Relaxed crystal structures

Al3CrO6 (R3), relaxed in r2SCAN+U:
{"group": "R3", "cell": {"a": 4.823, "c": 13.134}, "sites": [["Cr", "3a", 0, 0, 0.35], ["Al", "3a", 0, 0, 0.1478], ["Al", "3a", 0, 0, 0.6492], ["Al", "3a", 0, 0, 0.8514], ["O", "9b", 0.31, -0.0039, 0.2486], ["O", "9b", 0.6934, -0.0147, 0.7515]]}

CrB2O4 (P21/c), relaxed in r2SCAN+U:
{"group": "P2_1/c", "cell": {"a": 5.792, "b": 4.282, "c": 5.726, "beta": 104.05}, "sites": [["Cr", "2a", 0, 0, 0], ["B", "4e", 0.3844, 0.4222, 0.2488], ["O", "4e", 0.1655, 0.3193, 0.2503], ["O", "4e", 0.433, 0.7376, 0.2923]]}

CrB2O4 (P21/c), relaxed in r2SCAN+U:
{"group": "P2_1/c", "cell": {"a": 3.041, "b": 4.276, "c": 11.774, "beta": 97.86}, "sites": [["Cr", "2a", 0, 0, 0], ["B", "4e", 0.5241, 0.3029, 0.1956], ["O", "4e", 0.5503, 0.193, 0.0893], ["O", "4e", 0.5854, 0.6196, 0.2156]]}

CrB2O4 (I-4), relaxed in r2SCAN+U:
{"group": "I-4", "cell": {"a": 4.353, "c": 6.394}, "sites": [["Cr", "2b", 0, 0, 0.5], ["B", "2a", 0, 0, 0], ["B", "2c", 0, 0.5, 0.25], ["O", "8g", 0.1383, 0.2521, 0.1234]]}

Al2CrO4 (I41/amd), relaxed in r2SCAN+U:
{"group": "I4_1/amd", "origin": 2, "cell": {"a": 6.01, "c": 7.546}, "sites": [["Cr", "4a", 0, 0.75, 0.125], ["Al", "8d", 0, 0, 0.5], ["O", "16h", 0, 0.4547, 0.251]]}

CrB2O4 (P21/c), relaxed in r2SCAN:
{"group": "P2_1/c", "cell": {"a": 5.783, "b": 4.279, "c": 5.714, "beta": 103.84}, "sites": [["Cr", "2a", 0, 0, 0], ["B", "4e", 0.3844, 0.4196, 0.2492], ["O", "4e", 0.165, 0.3165, 0.2512], ["O", "4e", 0.4334, 0.7349, 0.2934]]}
